Relaxed surfaces of CoNi2 (Cmcm)

Miller indices refer to the conventional cell with roughly a = 7.4 Å, b = 4.3 Å, c = 4.0 Å. A slab's termination, or an adsorbate's site, needn't be the most stable one. Unless it was free, the lattice is the bulk crystal's, which may come from another functional.

A (001) slab (6 Co and 12 Ni atoms, net moment 20.1 μB), relaxed in r2SCAN:
18
Lattice="4.2644 0 0 -2.101 3.7109 0 0 0 24.0375" pbc="T T F"
Ni 1.791 0.629 7.042
Ni -0.335 1.869 7.042
Co 1.815 3.112 7.074
Co 0.357 0.612 9.004
Ni 2.503 1.839 9.015
Ni 0.367 3.084 9.015
Ni 1.794 0.632 11.018
Ni -0.334 1.872 11.018
Co 1.813 3.11 11.013
Co 0.35 0.601 13.025
Ni 2.498 1.839 13.019
Ni 0.369 3.079 13.019
Ni 1.796 0.627 15.023
Ni -0.339 1.872 15.023
Co 1.806 3.099 15.034
Co 0.349 0.598 16.964
Ni 2.499 1.842 16.996
Ni 0.372 3.082 16.996

A (010) slab (10 Co and 20 Ni atoms, net moment 33.7 μB), relaxed in r2SCAN:
30
Lattice="4.007 0 0 0 7.3681 0 0 0 23.3648" pbc="T T F"
Ni 1.002 2.464 7.108
Ni 1.002 4.904 7.108
Co 1.002 0 7.162
Ni 3.005 1.235 7.731
Co 3.005 3.684 7.735
Ni 3.005 6.134 7.731
Ni 1.002 1.254 9.183
Co 1.002 3.684 9.167
Ni 1.002 6.114 9.183
Co 3.005 0 9.884
Ni 3.005 2.458 9.909
Ni 3.005 4.91 9.909
Co 1.002 0 11.299
Ni 1.002 2.454 11.32
Ni 1.002 4.914 11.32
Ni 3.005 1.23 12.045
Ni 3.005 6.138 12.045
Co 3.005 3.684 12.066
Ni 1.002 1.226 13.456
Co 1.002 3.684 13.481
Ni 1.002 6.142 13.456
Co 3.005 0 14.198
Ni 3.005 2.43 14.182
Ni 3.005 4.938 14.182
Co 1.002 0 15.629
Ni 1.002 2.45 15.634
Ni 1.002 4.919 15.634
Co 3.005 3.684 16.203
Ni 3.005 1.22 16.257
Ni 3.005 6.148 16.257

A (310) slab (10 Co and 20 Ni atoms, net moment 33.7 μB), relaxed in r2SCAN:
30
Lattice="4.007 0 0 0 7.4221 0 0 0 23.2458" pbc="T T F"
Co 3.005 0.552 7.146
Ni 3.005 3.036 7.129
Ni 3.005 5.515 7.123
Ni 1.002 4.266 7.644
Ni 1.002 1.796 7.686
Co 1.002 6.733 7.715
Ni 3.005 1.799 9.178
Co 3.005 4.262 9.153
Ni 3.005 6.736 9.193
Ni 1.002 0.573 9.821
Co 1.002 3.057 9.807
Ni 1.002 5.507 9.832
Co 3.005 0.535 11.306
Ni 3.005 3.015 11.292
Ni 3.005 5.475 11.288
Co 1.002 6.743 11.94
Ni 1.002 1.803 11.958
Ni 1.002 4.263 11.954
Ni 3.005 1.772 13.414
Co 3.005 4.222 13.439
Ni 3.005 6.705 13.425
Ni 1.002 0.543 14.053
Co 1.002 3.017 14.092
Ni 1.002 5.479 14.067
Co 3.005 0.545 15.531
Ni 3.005 3.013 15.602
Ni 3.005 5.483 15.56
Ni 1.002 1.763 16.123
Ni 1.002 4.242 16.117
Co 1.002 6.727 16.1

A (021) slab (12 Co and 24 Ni atoms, net moment 40.5 μB), relaxed in r2SCAN:
36
Lattice="5.8516 0 0 1.2128 5.7245 0 0 0 23.7681" pbc="T T F"
Ni 3.554 1.299 7.063
Ni 2.007 3.207 7.063
Co 6.321 5.122 7.091
Co 1.156 0.937 7.329
Ni 5.461 2.827 7.295
Ni 3.898 4.757 7.295
Ni 5.133 1.003 8.901
Co 3.597 2.915 8.875
Ni 2.045 4.813 8.901
Ni 2.722 0.603 9.183
Ni 1.154 2.538 9.183
Co 5.458 4.423 9.168
Co 0.839 0.68 10.798
Ni 5.147 2.588 10.797
Ni 3.599 4.499 10.797
Ni 4.27 0.303 11.081
Co 2.717 2.202 11.068
Ni 1.181 4.114 11.081
Ni 2.4 0.36 12.687
Ni 0.85 2.274 12.687
Co 5.166 4.186 12.7
Ni 4.284 1.889 12.971
Ni 2.736 3.799 12.971
Co 7.044 5.708 12.97
Ni 3.948 0.06 14.585
Co 2.425 1.965 14.6
Ni 0.877 3.85 14.585
Ni 5.838 1.574 14.867
Co 4.286 3.473 14.893
Ni 2.75 5.385 14.867
Co 6.727 5.451 16.439
Ni 3.985 1.631 16.473
Ni 2.422 3.561 16.473
Co 1.562 1.266 16.677
Ni 5.876 3.18 16.705
Ni 4.329 5.089 16.705

A (001) slab (6 Co and 12 Ni atoms, net moment 18.9 μB), relaxed in RPBE:
18
Lattice="4.3565 0 0 -2.1672 3.7791 0 0 0 24.2423" pbc="T T F"
Ni 1.818 0.636 7.033
Ni -0.353 1.893 7.033
Co 1.832 3.163 7.082
Co 0.367 0.633 9.043
Ni 2.548 1.884 9.057
Ni 0.366 3.148 9.057
Ni 1.817 0.633 11.099
Ni -0.355 1.891 11.099
Co 1.828 3.156 11.095
Co 0.361 0.623 13.147
Ni 2.544 1.888 13.143
Ni 0.372 3.146 13.143
Ni 1.823 0.632 15.186
Ni -0.359 1.896 15.186
Co 1.823 3.146 15.2
Co 0.357 0.616 17.16
Ni 2.542 1.886 17.209
Ni 0.371 3.143 17.209

A (001) slab with O added as an adsorbate (18 Co, 36 Ni and 1 O atoms, net moment 57.6 μB), relaxed in RPBE with the first 27 atoms held:
55
Lattice="-6.5236 3.7791 0 -0.0221 -7.5583 0 0 0 24.2423" pbc="T T F"
Ni -0.375 -5.665 5.783
Co -2.546 -4.395 5.832
Ni -4.728 -3.143 5.783
Ni -0.371 -3.143 5.783
Ni -2.542 -1.886 5.783
Co -4.713 -0.616 5.832
Co -0.357 -0.616 5.832
Ni -2.539 0.636 5.783
Ni -4.709 1.893 5.783
Ni -1.83 -5.675 7.807
Ni -4.012 -4.411 7.807
Co -6.179 -3.146 7.793
Co -1.823 -3.146 7.793
Ni -3.997 -1.896 7.807
Ni -6.179 -0.632 7.807
Ni -1.823 -0.632 7.807
Co -3.99 0.633 7.793
Ni -6.165 1.884 7.807
Ni -0.377 -5.667 9.849
Co -2.55 -4.402 9.845
Ni -4.729 -3.146 9.849
Ni -0.372 -3.146 9.849
Ni -2.544 -1.888 9.849
Co -4.717 -0.623 9.845
Co -0.361 -0.623 9.845
Ni -2.539 0.633 9.849
Ni -4.711 1.891 9.849
Ni -1.835 -5.672 11.899
Ni -4.006 -4.411 11.886
Co -6.184 -3.154 11.902
Co -1.835 -3.156 11.893
Ni -4 -1.894 11.887
Ni -6.179 -0.636 11.891
Ni -1.82 -0.634 11.898
Co -3.993 0.624 11.894
Ni -6.173 1.889 11.891
Ni -0.388 -5.682 13.947
Co -2.552 -4.423 13.948
Ni -0.377 -3.15 13.919
Ni -4.722 -3.148 13.924
Ni -2.546 -1.87 13.943
Co -4.73 -0.639 13.928
Co -0.372 -0.621 13.948
Ni -2.534 0.632 13.946
Ni -4.718 1.899 13.914
Ni -4.019 -4.413 15.933
Co -1.851 -3.17 15.889
Ni -4.02 -1.901 15.933
Ni -6.17 -0.607 15.935
Co -4.055 0.613 15.879
Ni -6.161 1.853 15.925
Co -6.17 -3.168 15.996
Ni -1.87 -5.646 16.082
Ni -1.845 -0.67 16.064
O -1.065 -6.946 17.166

A (001) slab with O added as an adsorbate (18 Co, 36 Ni and 1 O atoms, net moment 57.7 μB), relaxed in RPBE with the first 27 atoms held:
55
Lattice="-6.5236 3.7791 0 -0.0221 -7.5583 0 0 0 24.2423" pbc="T T F"
Ni -0.375 -5.665 5.783
Co -2.546 -4.395 5.832
Ni -4.728 -3.143 5.783
Ni -0.371 -3.143 5.783
Ni -2.542 -1.886 5.783
Co -4.713 -0.616 5.832
Co -0.357 -0.616 5.832
Ni -2.539 0.636 5.783
Ni -4.709 1.893 5.783
Ni -1.83 -5.675 7.807
Ni -4.012 -4.411 7.807
Co -6.179 -3.146 7.793
Co -1.823 -3.146 7.793
Ni -3.997 -1.896 7.807
Ni -6.179 -0.632 7.807
Ni -1.823 -0.632 7.807
Co -3.99 0.633 7.793
Ni -6.165 1.884 7.807
Ni -0.377 -5.667 9.849
Co -2.55 -4.402 9.845
Ni -4.729 -3.146 9.849
Ni -0.372 -3.146 9.849
Ni -2.544 -1.888 9.849
Co -4.717 -0.623 9.845
Co -0.361 -0.623 9.845
Ni -2.539 0.633 9.849
Ni -4.711 1.891 9.849
Ni -1.834 -5.674 11.893
Ni -4.004 -4.412 11.894
Co -6.182 -3.156 11.896
Co -1.825 -3.157 11.892
Ni -4.003 -1.893 11.891
Ni -6.174 -0.633 11.892
Ni -1.817 -0.631 11.891
Co -3.994 0.621 11.899
Ni -6.17 1.888 11.892
Ni -0.372 -5.672 13.915
Ni -4.734 -3.155 13.94
Ni -0.358 -3.159 13.939
Ni -2.549 -1.882 13.909
Ni -2.528 0.645 13.941
Ni -4.716 1.895 13.923
Co -2.545 -4.425 13.951
Co -4.74 -0.634 13.95
Co -0.358 -0.622 13.953
Ni -3.998 -4.431 15.942
Co -1.852 -3.126 15.878
Ni -3.968 -1.898 15.931
Ni -1.835 -0.674 15.925
Co -4.009 0.617 15.893
Ni -6.159 1.884 15.944
Co -6.141 -3.211 16.004
Ni -1.869 -5.695 16.056
Ni -6.172 -0.602 16.063
O -0.347 -5.741 17.145

A (001) slab with O added as an adsorbate (18 Co, 36 Ni and 1 O atoms, net moment 57.8 μB), relaxed in RPBE with the first 27 atoms held:
55
Lattice="-6.5236 3.7791 0 -0.0221 -7.5583 0 0 0 24.2423" pbc="T T F"
Ni -0.375 -5.665 5.783
Co -2.546 -4.395 5.832
Ni -4.728 -3.143 5.783
Ni -0.371 -3.143 5.783
Ni -2.542 -1.886 5.783
Co -4.713 -0.616 5.832
Co -0.357 -0.616 5.832
Ni -2.539 0.636 5.783
Ni -4.709 1.893 5.783
Ni -1.83 -5.675 7.807
Ni -4.012 -4.411 7.807
Co -6.179 -3.146 7.793
Co -1.823 -3.146 7.793
Ni -3.997 -1.896 7.807
Ni -6.179 -0.632 7.807
Ni -1.823 -0.632 7.807
Co -3.99 0.633 7.793
Ni -6.165 1.884 7.807
Ni -0.377 -5.667 9.849
Co -2.55 -4.402 9.845
Ni -4.729 -3.146 9.849
Ni -0.372 -3.146 9.849
Ni -2.544 -1.888 9.849
Co -4.717 -0.623 9.845
Co -0.361 -0.623 9.845
Ni -2.539 0.633 9.849
Ni -4.711 1.891 9.849
Ni -1.834 -5.671 11.892
Ni -4.007 -4.412 11.892
Co -6.184 -3.155 11.895
Co -1.826 -3.153 11.895
Ni -4.001 -1.892 11.896
Ni -6.174 -0.633 11.896
Ni -1.818 -0.633 11.891
Co -3.995 0.623 11.901
Ni -6.168 1.887 11.891
Ni -0.373 -5.65 13.94
Co -2.554 -4.409 13.935
Ni -0.361 -3.159 13.939
Ni -4.716 -3.135 13.94
Ni -2.56 -1.884 13.939
Co -4.716 -0.621 13.922
Co -0.368 -0.635 13.927
Ni -2.541 0.64 13.936
Ni -4.704 1.893 13.936
Ni -1.835 -5.657 15.944
Ni -3.995 -4.406 15.944
Co -6.207 -3.194 15.879
Co -1.833 -3.165 15.894
Ni -1.781 -0.63 15.929
Ni -6.185 1.921 15.929
Co -3.97 0.667 15.999
Ni -3.986 -1.913 16.059
Ni -6.2 -0.631 16.059
O -4.686 -0.569 17.164
